Relaxed surfaces of Bi2Ti2O7 (P32)

Miller indices refer to the conventional cell with roughly a = 7.4 Å, c = 18.0 Å. A slab's termination, or an adsorbate's site, needn't be the most stable one. Unless it was free, the lattice is the bulk crystal's, which may come from another functional.

A (01-14) slab (36 Bi, 126 O and 36 Ti atoms), relaxed in r2SCAN with the first 66 atoms held:
198
Lattice="7.409 0 0 0 31.3693 0 0 0 24.5902" pbc="T T F"
O 3.884 9.913 11.039
O 3.942 20.331 11.09
O 1.152 20.508 11.136
O 0.179 22.965 11.136
O 3.979 30.859 11.11
O 4.822 2.14 11.197
O 0.311 2.204 11.223
O 1.047 10.068 11.196
O 0.108 12.569 11.238
O 4.605 12.628 11.2
O 4.765 22.93 11.171
O 1.126 30.969 11.218
Bi 2.135 3.421 11.335
Bi 5.795 8.932 11.312
Bi 2.776 13.837 11.306
Bi 5.752 19.149 11.442
Bi 5.884 29.813 11.381
Ti 6.163 3.643 11.545
Ti 6.229 13.917 11.52
Ti 6.303 24.385 11.532
Ti 2.485 8.677 11.626
Ti 2.435 19.107 11.608
Bi 2.498 24.767 11.639
Ti 2.488 29.541 11.592
O 1.072 17.76 11.911
O 4.705 25.631 11.941
O 0.269 4.769 11.976
O 4.867 4.884 12.039
O 1.124 7.323 11.988
O 4.619 15.18 12.038
O 0.022 15.27 11.989
O 0.26 25.552 11.979
O 1.179 28.187 11.953
O 3.974 28.367 12.017
O 3.92 7.5 12.112
O 3.895 17.893 12.068
Bi 0.756 21.673 12.917
Bi 0.7 11.231 13.019
O 6.221 20.623 13.024
Bi 0.883 0.639 13.13
O 6.076 10.239 13.074
O 2.419 12.773 13.131
O 2.522 23.231 13.132
O 6.225 31.218 13.121
O 2.468 2.39 13.183
Bi 4.562 1.297 13.295
Ti 0.5 16.542 13.261
Ti 4.253 16.467 13.317
Bi 4.529 22.099 13.308
O 2.493 26.144 13.35
Ti 4.451 27.014 13.272
O 6.224 27.578 13.291
O 6.077 2.84 13.416
Ti 4.276 6.073 13.356
Ti 0.557 6.194 13.445
O 2.363 9.435 13.409
O 6.046 13.22 13.441
O 6.139 17.306 13.439
O 2.31 19.786 13.398
O 6.088 23.636 13.382
Ti 0.609 27.063 13.41
O 2.39 30.256 13.408
O 2.537 5.365 13.523
O 6.234 6.842 13.527
O 2.408 15.843 13.479
Bi 4.479 11.694 13.551
O 7.337 4.16 6.865
O 3.569 17.872 7.321
O 3.515 7.383 7.418
O 4.805 15.126 7.377
O 4.951 25.68 7.419
O 1.22 28.374 7.425
Bi 1.721 3.318 7.452
O 4.667 4.644 7.481
O 0.161 15.057 7.461
O 0.309 25.419 7.486
O 4.037 28.603 7.464
Bi 1.831 13.755 7.572
O 0.775 18.102 7.582
O 0.696 7.596 7.767
Bi 6.464 9.042 7.79
Bi 6.486 19.594 7.781
Bi 2.056 24.007 7.766
Bi 5.734 30.071 7.778
Ti 6.018 3.553 8.043
Ti 2.395 8.591 8.145
Ti 5.997 14.004 8.108
Ti 2.506 19.125 8.123
Ti 6.1 24.441 8.111
Ti 2.436 29.551 8.126
O 1.048 20.514 8.239
O 3.653 10.005 8.3
O 0.957 10.06 8.314
O 4.861 12.502 8.295
O 0.175 23.05 8.313
O 4.891 23.009 8.325
O 4.956 2.063 8.351
O 0.165 12.654 8.383
O 3.791 20.431 8.374
O 1.226 31.001 8.357
O 3.898 30.98 8.364
O 0.247 2.21 8.483
O 1.977 4.833 8.93
Bi 4.107 6.021 8.947
Bi 4.199 16.567 8.858
O 2.369 15.11 9.047
Bi 0.646 27.03 8.955
Bi 4.363 27.004 8.966
O 2.451 25.653 9.08
O 5.867 7.598 9.236
Bi 0.534 16.694 9.163
O 6.022 18.036 9.175
O 6.096 28.615 9.255
Ti 4.219 11.288 9.466
O 2.455 22.588 9.515
Ti 0.655 0.771 9.628
O 6.13 10.445 9.638
O 6.232 20.875 9.61
Ti 0.631 21.75 9.618
Ti 4.278 21.831 9.587
O 6.235 0.01 9.717
Ti 4.259 1.011 9.663
O 6.252 4.379 9.7
Bi 0.492 6.35 9.674
Ti 0.651 11.336 9.665
O 2.415 12.092 9.678
O 2.423 18.29 9.734
O 2.514 1.671 9.809
O 2.373 7.855 9.803
O 6.024 14.686 9.764
O 6.144 25.147 9.762
O 2.468 28.795 9.75
O 0.179 15.176 14.741
O 0.279 4.71 14.766
O 3.975 7.518 14.83
O 0.252 25.633 14.783
O 3.999 28.362 14.789
O 4.71 15.345 14.912
O 3.899 17.837 14.922
O 4.803 25.846 14.913
O 1.106 28.18 14.932
O 4.798 4.907 14.997
O 1.095 7.333 14.986
O 0.925 17.835 15.009
Bi 6.338 18.965 15.013
Bi 5.918 29.481 15.047
Bi 2.284 3.812 15.105
Bi 5.955 8.503 15.053
Bi 2.138 14.288 15.084
Bi 2.168 24.565 15.142
Ti 2.531 8.74 15.236
Ti 2.591 19.095 15.226
Ti 2.539 29.563 15.245
Ti 6.28 3.556 15.315
Ti 6.191 24.466 15.327
Ti 6.196 14.078 15.407
O 4.712 2.153 15.615
O 4.061 10.021 15.626
O 0.923 10.07 15.58
O 0.796 20.474 15.604
O 3.988 20.472 15.586
O 4.645 23.132 15.594
O 0.963 30.895 15.582
O 0.356 2.232 15.681
O 4.67 12.652 15.705
O 0.291 23.212 15.707
O 4.127 30.816 15.664
O 0.279 12.775 15.816
O 6.195 7.221 16.717
O 2.301 15.631 16.734
Ti 4.292 21.783 16.749
O 2.44 26 16.737
O 6.184 28.27 16.722
Ti 0.69 0.835 16.755
Ti 4.406 0.859 16.792
O 2.453 5.211 16.757
Ti 0.64 11.312 16.802
Bi 4.534 16.42 16.82
O 6.213 17.826 16.786
Ti 0.572 21.761 16.774
Ti 4.345 11.32 16.865
Bi 4.638 26.689 16.912
Bi 4.728 5.686 17.041
O 2.442 8.29 17.044
O 6.028 14.781 17.039
O 2.407 18.68 17.039
O 6.077 25.089 17.033
O 2.427 29.031 17.015
O 6.151 4.081 17.056
Bi 0.966 27.506 17.067
Bi 1.047 6.739 17.156
Bi 0.944 17.179 17.239
O 6.231 0.559 17.321
O 2.544 1.09 17.305
O 6.139 21.532 17.328
O 2.449 22.067 17.282
O 6.172 11.01 17.381
O 2.494 11.547 17.381

A (01-11) slab (24 Bi, 84 O and 24 Ti atoms), relaxed in r2SCAN with the first 58 atoms held:
132
Lattice="7.409 0 0 -3.7045 19.144 0 0 0 26.8141" pbc="T T F"
O 2.537 1.786 11.213
O -1.297 8.211 11.189
O 0.191 10.699 11.223
O 3.974 17.125 11.192
O 3.92 4.344 11.296
Ti 0.549 8.814 11.418
Ti 4.204 8.907 11.416
Bi 2.047 12.086 11.438
Ti -2.958 15.295 11.433
Ti 4.276 2.461 11.485
Bi 5.795 5.976 11.471
Ti -1.269 11.956 11.55
Ti 2.488 18.328 11.524
Bi -1.525 18.672 11.509
Ti 0.557 2.508 11.629
Ti 2.485 5.586 11.58
Ti 0.609 15.255 11.575
O 3.884 6.934 11.816
O 0.238 13.254 11.834
O -1.185 15.744 11.775
O 0.274 0.538 11.893
O 4.83 0.566 12.044
O 1.047 6.969 12.033
O 2.434 9.428 12.003
O -2.552 13.371 11.974
O 6.234 2.989 12.07
O -1.394 11.475 13.402
O 1.06 15.328 13.404
O 3.883 15.377 13.395
O 2.39 17.862 13.419
O 1.118 2.65 13.496
O 2.363 5.173 13.473
O 0.108 8.986 13.513
O 4.605 9.056 13.516
O 4.015 2.688 13.554
O 2.517 12.374 13.582
O 6.076 6.023 13.664
O -1.184 18.812 13.741
Bi 4.461 13.293 14.102
Bi 4.588 0.308 14.205
Bi 0.7 6.864 14.193
Bi 5.84 3.616 14.348
Bi 2.776 9.981 14.302
Ti -1.18 9.922 14.522
Ti 2.599 16.306 14.539
Ti 2.459 3.676 14.648
Bi 0.857 0.75 14.72
Bi 0.825 13.414 14.667
Bi -1.207 16.556 14.848
Bi 4.479 6.934 14.895
O 2.419 8.058 15.175
O -1.183 14.44 15.178
O 6.173 1.707 15.261
O 2.384 14.625 15.616
O 3.965 17 15.578
O 1.001 17.087 15.593
O 3.974 4.345 15.651
O 4.619 10.653 15.675
O -1.274 13.944 7.234
Bi -1.344 7.304 7.258
O 3.902 6.897 7.445
O 4.813 0.443 7.546
O 0.258 0.644 7.467
O 5.893 3.104 7.493
O 1.035 6.847 7.517
O 2.471 9.456 7.521
Bi -2.888 17.728 7.477
O 2.456 3.617 7.883
O -1.332 9.307 7.906
O 2.771 16.733 8.068
Ti 6.059 1.487 8.345
Ti 2.511 7.65 8.296
Bi 0.782 10.458 8.371
Bi 4.424 4.288 8.543
Bi 2.016 1.559 8.627
Bi 4.412 10.507 8.684
Bi 0.97 17.736 8.709
Bi 0.819 4.935 8.767
Bi 2.511 14.362 8.814
Ti -1.175 14.022 8.891
O 6.146 6.131 9.011
O 2.256 12.073 9.088
O -1.717 18.295 9.103
O 0.43 14.878 9.466
O 0.261 2.202 9.633
O 3.783 8.676 9.632
O 1.057 8.761 9.647
O -1.264 12.3 9.594
O -2.746 14.872 9.56
O 4.749 2.361 9.686
O 2.362 6.155 9.68
O 2.295 19.01 9.751
O 4.744 10.672 10.996
O 2.516 14.493 10.968
O 1.14 4.286 11.084
O 1.171 16.992 11.051
O 0.172 10.823 15.522
O 2.357 2.034 15.596
O 1.01 4.529 15.606
O -1.285 8.288 15.635
O -1.158 16.946 16.982
O 0.849 0.309 17.101
O 4.059 0.196 17.219
O 4.742 6.73 17.159
O 1.126 12.938 17.151
Ti 0.53 11.069 17.283
O 6.136 4.405 17.393
Ti 0.617 4.603 17.395
Ti 4.287 10.918 17.441
Ti 0.713 17.461 17.353
Ti 4.276 4.589 17.474
Ti -1.302 8.059 17.49
O 2.485 10.6 17.451
Ti 2.382 14.403 17.47
Bi 6.174 1.09 17.632
O 3.933 12.876 17.593
O 0.161 6.703 17.695
Bi 2.071 7.656 17.697
Bi -1.67 13.998 17.675
O 2.46 5.484 17.82
O 0.222 9.255 17.812
O -1.179 11.723 17.816
O 3.977 15.383 17.782
Ti -2.999 17.431 17.786
Ti 2.443 1.55 17.881
O 2.46 18.076 17.884
O 1.024 3.002 17.97
O 3.87 2.981 18.011
O 1.21 15.654 17.993
O 4.917 9.289 18.162
O -2.49 17.468 19.327
O 2.432 1.028 19.415

A (01-13) slab (36 Bi, 126 O and 36 Ti atoms), relaxed in r2SCAN with the first 74 atoms held:
198
Lattice="7.409 0 0 -3.7045 26.3789 0 0 0 27.8654" pbc="T T F"
Ti -1.216 14.848 11.573
O 2.434 2.475 11.69
O 2.517 5.817 11.744
O 4.883 13.457 11.741
O 1.118 18.832 11.737
Bi 4.461 6.872 11.785
O 0.269 13.626 11.829
O 4.015 18.892 11.771
O 6.015 4.936 11.996
Bi -1.569 20.081 12.052
Bi 0.825 7.238 12.231
O 6.226 8.385 12.216
Ti 2.459 20.272 12.291
O 2.384 8.75 12.52
O 3.884 0.172 12.668
O 1.047 0.303 12.844
O -1.212 11.238 12.838
Bi 2.091 25.542 12.8
Ti 0.746 12.11 12.883
O 3.974 21.326 12.876
Ti 4.313 12.14 13.026
O 2.52 12.666 12.98
O 1.163 21.432 12.954
Ti -1.219 25.245 13.076
O 0.108 2.774 13.236
O 4.605 2.838 13.207
O -2.58 23.854 13.245
O 2.52 16.295 13.322
Bi 4.588 17.076 13.441
O 0.216 24.012 13.392
Bi 2.776 4.02 13.481
O -1.315 15.302 13.471
Ti 6.229 4.069 13.703
Bi 0.857 17.704 13.696
O -1.236 18.802 13.738
O 2.372 19.215 14.032
O 3.942 10.48 14.175
O 1.152 10.649 14.245
O 4.619 5.247 14.393
O 0.022 5.343 14.357
Bi 5.752 9.261 14.358
Ti 0.571 22.425 14.424
Ti 2.435 9.196 14.517
O -1.168 21.7 14.491
Ti -3.147 22.532 14.53
O 1.072 7.82 14.628
O 4.765 13.043 14.619
O 0.179 13.082 14.589
O 6.076 0.21 14.728
O 2.529 23.162 14.702
Bi 0.7 1.2 14.813
O 3.895 7.929 14.802
O -1.341 25.746 14.947
O 2.419 2.711 15.139
Ti -1.106 14.432 15.18
Bi 2.498 14.796 15.339
Bi 4.479 1.584 15.404
O 6.046 3.11 15.508
O 3.979 20.902 15.667
Ti 4.253 6.343 15.84
Ti 0.5 6.425 15.795
O 0.26 15.526 15.785
O 4.705 15.609 15.758
Bi -1.525 19.828 15.789
O 1.126 20.997 15.789
O 2.408 5.702 15.913
Ti 2.488 19.53 15.96
O 6.139 7.157 16.078
O -1.188 10.5 16.131
O 1.179 18.139 16.128
O -2.587 23.514 16.124
Bi 0.756 11.554 16.172
O 3.974 18.308 16.216
O 0.311 23.574 16.158
Bi 1.377 1.91 6.804
O 0.171 14.845 6.981
O 3.911 8.678 7.27
O 4.877 14.181 7.414
O 2.345 0.285 7.605
O 7 1.478 7.736
Bi 1.881 15.877 7.676
O 3.701 21.535 7.843
O 2.68 3.269 7.862
Ti -1.267 15.368 8.024
Bi 4.773 2.426 8.136
O 5.897 4.208 8.218
Bi -1.912 20.583 8.222
O 2.366 6.669 8.42
Ti 4.315 7.64 8.446
O 6.317 7.695 8.354
O 4.966 16.773 8.508
O 1.04 21.907 8.509
O 0.226 16.675 8.71
Ti 2.344 20.711 8.832
O 0.042 24.539 8.831
Ti 0.575 7.324 8.897
O 1.238 19.178 8.853
O -1.139 11.643 9.038
O 3.996 19.292 9.026
O -2.853 24.632 8.999
Bi 4.566 12.962 9.096
O 2.246 14.371 9.093
O 2.335 10.786 9.158
Ti -1.201 25.768 9.213
Bi 2.941 26.043 9.202
Bi 0.833 12.383 9.476
Bi 2.483 4.826 9.635
O -1.228 14.408 9.655
O 3.76 0.7 9.948
O 0.243 5.848 9.884
O 4.607 5.872 9.877
Ti 4.4 17.735 9.939
Ti 6.182 4.483 10.022
O 2.565 17.054 10.049
Ti 0.608 17.981 10.039
O -1.585 21.703 9.967
O 0.961 0.585 10.114
O 3.971 8.557 10.141
O 4.725 3.108 10.21
Bi 0.532 23.041 10.221
O 1.017 8.461 10.262
O -1.176 18.556 10.327
O 0.078 3.226 10.43
O 2.519 21.138 10.618
Ti 2.561 9.83 10.662
O 2.35 24.421 10.736
Bi -2.992 23.337 10.835
Bi 5.983 10.108 10.882
Bi 2.217 15.257 11.242
O -1.318 24.769 11.174
O 0.974 11.038 11.32
Ti 4.194 1.669 11.41
O 3.948 10.867 11.444
O 0.288 16.217 11.378
O 4.849 16.288 11.402
O 6.094 0.971 11.483
Ti 0.625 1.803 11.457
O 2.375 9.727 16.375
Bi 4.433 11.773 16.402
Bi 2.374 24.669 16.383
Ti -1.3 24.736 16.493
O -1.308 13.306 16.887
O 2.467 13.253 17.028
O 0.176 4.854 17.056
O 2.478 15.967 17.25
O -2.697 26.001 17.22
O 0.382 25.956 17.193
Bi 2.121 3.932 17.277
O 4.698 5.007 17.264
Ti 0.531 16.835 17.327
Ti 4.374 16.84 17.457
O -1.201 17.471 17.507
Ti 6.211 3.59 17.566
O 3.921 7.542 17.612
O 4.799 2.124 17.688
O 0.962 7.524 17.695
Bi 0.855 21.872 17.778
O 0.231 2.293 17.885
Bi -1.088 8.557 17.878
O 2.427 20.204 17.88
Ti 2.634 8.746 18.09
O -1.175 23.865 18.321
O -0.955 20.549 18.362
O 4.066 10.094 18.549
O 0.219 15.198 18.483
O 4.906 15.276 18.542
O 2.524 23.597 18.524
Ti 4.279 0.628 18.622
Ti 0.781 0.692 18.621
O 0.812 10.156 18.551
Ti -1.291 13.972 18.589
Bi 2.172 14.31 18.833
O 3.737 17.75 18.925
O 1.063 17.816 18.858
Bi -2.74 21.868 18.948
O 2.535 1.14 19.016
O 6.185 0.239 19.142
O 2.304 5.089 19.083
O 4.773 12.72 19.237
O 6.006 4.1 19.291
Bi 4.581 5.721 19.31
O 0.341 12.842 19.344
O 6.255 7.137 19.426
Ti 2.656 19.21 19.418
Bi -0.565 18.856 19.717
Bi 1.009 6.578 19.822
O 2.408 8.173 19.827
Ti 4.362 11.137 19.981
Ti 0.635 11.159 19.983
Ti -1.297 24.508 19.969
O 4 20.24 20.123
O 0.342 25.408 20.13
O -2.759 25.613 20.052
Bi 2.494 24.831 20.261
O 1.165 19.842 20.386
O -1.206 10.767 20.51
O 2.523 11.306 20.543
O -1.909 22.926 20.642

A (11-21) slab (36 Bi, 126 O and 36 Ti atoms), relaxed in r2SCAN with the first 71 atoms held:
198
Lattice="12.8327 0 0 -6.4163 18.4132 0 0 0 25.5143" pbc="T T F"
O 5.106 13.712 10.763
O 7.676 12.944 10.907
O -1.485 9.187 10.979
Bi 10.324 1.336 11.139
O 0.659 1.601 11.107
Bi 1.357 10.658 11.171
O 8.215 0.74 11.256
Ti 4.282 1.227 11.265
O 7.244 7.768 11.325
Bi 7.088 10.508 11.278
O 3.357 11.534 11.345
Bi 2.202 16.653 11.315
O -2.585 17.692 11.445
O 9.775 6.936 11.538
O 4.306 17.693 11.586
Ti -1.033 7.458 11.697
Ti 5.233 7.451 11.684
Ti -4.276 16.574 11.727
O 5.644 5.489 11.798
O 6.972 15.497 11.821
O 5.147 9.369 11.869
O 0.086 16.31 11.865
O 7.162 3.358 12.231
O 0.697 7.962 12.197
O 2.561 14.093 12.236
O 3.426 7.082 12.332
O -2.681 13.231 12.386
Ti 6.438 13.74 12.401
O 3.071 1.801 12.541
Bi 2.909 4.874 12.52
Bi -2.197 11.012 12.518
O 5.671 1.004 12.622
Bi 9.959 4.64 12.594
O -0.924 5.637 12.637
O 5.903 11.771 12.618
Bi 0.209 13.916 12.621
O 0.031 11.783 12.695
Ti 1.011 1.576 12.943
O 8.553 10.391 12.933
Ti 4.247 10.695 12.986
O -4.979 17.982 12.977
Ti 7.547 1.686 13.061
O 0.929 3.491 13.132
O 2.602 9.669 13.072
Bi 8.716 7.898 13.203
O 9.444 2.026 13.251
O -3.547 15.815 13.374
O 12.096 1.133 13.495
Ti 1.997 7.92 13.529
O 5.061 14.367 13.499
O -1.761 8.147 13.554
Bi -0.712 17.378 13.63
O 5.866 7.32 13.732
Bi 5.132 17.318 13.712
Bi 6.345 5.066 13.83
O 1.577 5.95 13.845
O 7.703 13.466 13.771
O 1.266 18.229 13.86
O 8.496 5.904 13.953
Ti 3.289 14.16 14.029
O 3.573 12.144 14.117
Ti -3.099 14.084 14.095
Ti 0.029 4.807 14.199
O 3.069 16.044 14.226
O 11.233 3.734 14.318
O 4.194 4.532 14.288
O -1.31 14.457 14.392
O 1.26 13.689 14.536
O 4.931 9.932 14.607
O 7.075 2.346 14.736
Bi 3.908 2.082 14.768
O 3.025 16.748 7.136
Bi -4.343 16.389 7.322
Bi 0.499 9.454 7.384
O 6.704 0.786 7.547
O 4.98 8.672 7.49
Ti 3.842 18.28 7.627
O 0.735 7.227 7.655
Bi 7.866 9.374 7.669
O -4.777 18.329 7.685
O 3.608 6.173 7.843
O -3.203 10.631 7.799
Bi 4.463 0.615 7.907
O 0.761 14.338 7.858
O -2.365 16.948 8.049
O -0.858 4.852 8.082
O -1.277 8.659 8.2
Ti 5.287 7.079 8.331
Ti 1.933 15.7 8.267
Ti -1.022 6.625 8.443
O 7.157 7.299 8.516
O -0.454 11.203 8.548
O 7.003 15.409 8.484
O 5.248 17.941 8.504
O 0.353 2.181 8.569
Bi 3.848 4.054 8.59
O 9.331 0.905 8.723
Bi 9.283 4.332 8.69
O 9.902 6.435 8.723
O 6.616 10.75 8.679
O -3.848 13.399 8.69
O 2.063 9.508 8.827
O 3.829 12.3 8.813
Ti 0.017 12.975 8.925
Bi 6.9 13.148 8.882
Bi 4.301 10.17 9.03
O 5.606 5.085 9.055
Ti 7.362 0.964 9.189
Ti -2.251 10.058 9.2
Bi 2.13 6.99 9.306
O 1.228 17.031 9.277
Ti 1.264 0.833 9.41
O 7.372 2.766 9.452
O 8.962 8.924 9.507
O 3.048 1.304 9.586
O 2.971 15.032 9.554
O 2.196 4.757 9.698
O 5.535 0.421 9.775
O -1.294 13.769 9.843
Bi -0.009 3.81 9.856
O 4.611 7.655 9.9
O -0.336 6.561 10.082
Ti 8.462 7.123 10.058
Bi 5.76 16.275 10.087
Bi -1.405 16.374 10.13
O 10.485 3.669 10.239
O 8.036 5.222 10.182
O 1.292 12.706 10.159
O -5.319 17.494 10.249
O -2.704 11.474 10.428
Ti 3.421 13.202 10.388
Ti -3.166 13.393 10.397
O 4.817 3.033 10.534
Ti 6.413 4.077 10.619
O -3.307 15.312 10.621
O 1.789 1.359 14.856
Ti 10.651 1.945 14.873
O 0.804 8.541 14.875
O -3.07 12.243 14.945
O 10.201 0.062 15.011
O 3.375 7.767 15.003
Bi 7.611 11.543 14.961
Bi 0.685 11.012 15.113
Bi -4.213 17.201 15.205
O -0.732 6.12 15.403
Ti 5.302 8.174 15.419
O -2.032 18.285 15.39
Ti -1.084 8.146 15.53
O 7.169 8.826 15.617
O 0.396 16.454 15.612
Ti 2.094 17.505 15.573
O -3.929 14.789 15.736
O -1.199 10.088 15.821
O 6.396 17.269 15.824
O 0.593 4.011 15.917
O 9.828 7.85 15.856
O 3.741 13.911 15.934
O 12.031 1.744 16.128
O 9.468 2.663 16.057
O 5.851 6.276 16.121
Bi 4.168 11.511 16.137
Ti 0.07 14.29 16.122
Bi 9.706 4.845 16.254
O -0.515 12.518 16.283
Ti 1.194 2.293 16.387
Ti 7.35 2.298 16.54
O 2.226 10.719 16.547
Ti -2.309 11.632 16.539
O 6.472 12.531 16.49
O 7.855 0.452 16.604
O 2.932 2.821 16.621
Ti 8.522 8.635 16.779
O 5.696 2.309 16.949
Bi 2.497 8.285 16.896
O 9.102 10.417 16.902
O 3.057 16.607 16.929
Bi 4.085 4.861 16.982
O 4.631 8.723 17.036
Bi 6.304 14.561 17.016
O 7.714 4.3 17.167
O -0.483 7.825 17.226
O -1.259 15.142 17.184
Bi -1.141 17.326 17.185
O -3.207 16.764 17.346
Bi 12.049 0.063 17.37
O 2.543 6.16 17.415
O 1.38 14.277 17.383
Ti -3.296 14.787 17.45
Ti 3.129 14.862 17.365
Bi -0.044 5.71 17.48
O -2.764 12.967 17.623
O 1.02 1.056 17.745
Ti 6.83 5.898 17.666
O 10.901 4.834 17.895
O 7.939 7.348 17.982
O -4.87 14.699 18.326
O 4.59 14.517 18.38
O 5.487 5.44 18.671

A (2-1-11) slab (36 Bi, 126 O and 36 Ti atoms), relaxed in r2SCAN with the first 72 atoms held:
198
Lattice="12.8327 0 0 6.4163 18.4132 0 0 0 25.466" pbc="T T F"
O 14.099 14.784 10.674
Ti 13.964 16.818 10.677
O 5.68 16.139 10.858
O 5.644 2.398 11.015
O 3.735 10.026 10.979
O 15.861 17.055 10.986
Ti 12.854 10.488 11.192
O 8.977 10.877 11.18
O 9.775 3.829 11.347
Bi 8.618 13.594 11.343
Bi 9.959 1.304 11.413
Bi 2.909 1.548 11.436
O 13.389 12.332 11.353
O 0.929 0.036 11.454
O 7.244 4.678 11.479
Bi 6.626 10.563 11.465
Ti 5.233 4.246 11.684
Ti 11.8 4.246 11.699
O 11.347 6.119 11.72
O 6.502 13.061 11.713
Ti 14.973 13.359 11.691
O 11.908 2.203 11.845
O 16.664 14.497 11.872
O 10.722 14.442 12.002
O 3.426 3.651 12.134
O 9.989 8.345 12.141
O 14.119 9.696 12.344
O 8.215 15.914 12.275
O 13.529 4.513 12.357
O 11.477 10.632 12.449
Bi 10.324 16.509 12.402
Bi 7.088 7.215 12.515
Bi 14.189 7.395 12.477
Ti 17.115 16.359 12.474
O 13.491 16.764 12.477
O 5.147 5.935 12.61
O 17.649 18.204 12.64
Bi 6.345 1.208 12.716
O 4.194 0.537 12.926
Ti 16.15 10.136 12.885
Ti 9.705 10.233 12.855
O 15.702 12.012 12.905
Ti 12.862 0.824 12.953
O 3.357 8.132 12.982
O 1.577 2.014 13.079
O 7.676 9.6 13.135
O 8.496 1.929 13.159
Bi 8.716 4.058 13.256
O 5.106 10.362 13.305
O 14.27 14.16 13.394
O 5.866 3.318 13.514
Ti 1.997 3.95 13.564
O 5.671 15.619 13.634
O 11.072 4.148 13.677
O 2.602 5.737 13.834
O 9.485 11.886 13.779
Bi 5.704 13.347 13.756
Bi 11.548 13.259 13.808
Bi 10.635 7.189 13.854
O 15.903 16.383 13.874
O 8.553 6.456 13.991
Ti 4.247 6.714 14.16
O 5.903 7.848 14.245
Ti 13.844 16.018 14.155
O 7.162 17.937 14.202
O 12.864 7.828 14.321
O 7.682 14.038 14.303
Ti 7.547 16.073 14.306
O 12.096 15.393 14.487
O 12.061 1.653 14.644
O 10.152 9.281 14.607
O 9.444 16.31 14.615
O 7.53 13.207 7.243
Bi 15.091 13.8 7.23
O 9.723 17.85 7.436
Bi 3.824 1.532 7.456
O 10.524 10.992 7.475
O 12.082 2.936 7.563
O 3.683 4.918 7.586
O 15.709 11.907 7.643
Ti 6.764 11.642 7.734
Bi 9.309 2.312 7.808
O 13.473 5.486 7.828
O 7.536 1.007 7.859
Bi 12.674 11.179 7.865
O 13.18 13.288 8.109
O 10.218 15.26 8.172
O 5.585 3.029 8.286
O 5.515 6.931 8.313
O 7.937 10.51 8.338
Ti 8.792 14.161 8.317
Ti 11.823 4.578 8.369
Ti 5.325 4.887 8.392
O 3.895 9.452 8.444
O 16.517 14.78 8.409
O 9.966 4.381 8.584
O 7.317 5.221 8.616
O 2.218 2.193 8.672
Bi 7.612 7.498 8.689
Bi 13.251 7.676 8.658
O 14.491 16.734 8.797
Bi 16.506 16.972 8.883
Ti 10.531 17.08 8.854
O 6.81 17.755 8.914
O 4.932 0.526 8.999
O 11.473 6.562 9.006
O 5.655 11.844 9.034
O 10.485 1.069 9.096
Bi 12.885 1.547 9.105
Bi 2.225 4.73 9.111
Ti 9.794 10.694 9.096
Ti 6.574 1.537 9.261
Ti 15.919 10.881 9.282
O 9.414 12.818 9.321
O 9.903 8.902 9.387
O 14.159 10.387 9.47
O 8.143 2.778 9.565
O 11.648 11.12 9.717
O 7.835 14.936 9.661
O 14.832 6.909 9.825
Bi 4.312 7.961 9.855
O 12.471 4 9.951
Ti 8.471 4.629 9.974
Bi 12.191 14.141 9.99
O 12.071 16.363 9.961
O 4.656 4.99 10.072
Bi 4.992 13.908 10.088
O 8.928 6.538 10.226
O 6.546 8.528 10.328
O 16.03 12.591 10.273
O 9.405 17.184 10.27
Ti 7.314 16.871 10.397
Ti 10.652 7.52 10.489
O 12.393 8.526 10.551
O 7.214 0.305 10.654
Ti 6.466 9.79 14.742
O 15.398 10.323 14.792
O 6.965 11.588 14.912
O 3.308 3.071 14.986
Bi 15.094 12.721 14.981
Bi 9.33 0.704 15.131
O 13.608 4.007 15.068
O 13.76 17.758 15.08
Bi 3.486 0.687 15.181
Ti 11.751 3.543 15.314
Bi 12.826 9.78 15.255
O 4.973 5.489 15.382
Ti 5.22 3.505 15.522
Ti 8.584 12.557 15.485
O 10.198 13.767 15.473
O 9.838 2.875 15.748
O 5.435 1.531 15.849
Bi 17.141 15.844 15.759
O 3.662 7.649 15.882
O 7.705 9.006 15.935
O 12.938 12.335 15.92
O 17.198 13.056 15.911
O 7.148 3.868 15.953
O 5.098 9.98 16.024
O 14.663 15.235 15.956
O 6.707 16.004 16.02
Ti 10.502 15.663 16.078
O 11.264 5.248 16.195
Bi 7.347 6.857 16.19
Ti 15.949 9.425 16.294
O 11.287 17.442 16.3
Bi 12.771 0.606 16.441
Ti 9.682 9.38 16.38
O 16.942 17.792 16.381
O 9.354 11.149 16.507
Ti 12.88 18.386 16.553
O 1.992 1.114 16.703
O 14.181 8.94 16.721
O 7.991 1.3 16.855
Ti 8.441 3.16 16.899
Bi 1.895 3.414 16.912
Bi 13.06 6.834 16.943
O 11.446 9.287 16.854
O 7.669 13.254 16.931
O 12.487 2.701 16.99
O 9.429 7.379 17.041
O 4.58 3.838 17.208
O 11.962 14.872 17.204
Bi 5.124 11.679 17.306
O 9.308 15.699 17.369
O 14.587 5.596 17.497
Bi 4.261 6.07 17.477
Ti 7.512 15.021 17.452
Ti 13.699 15.433 17.494
O 16.083 10.754 17.584
Ti 10.286 5.829 17.65
O 6.088 7.036 17.833
Bi 12.267 12.841 17.797
O 13.525 17.209 17.862
O 9.092 4.441 18.045
O 14.001 13.912 18.458
O 11.637 6.375 18.62
O 6.463 15.172 18.724
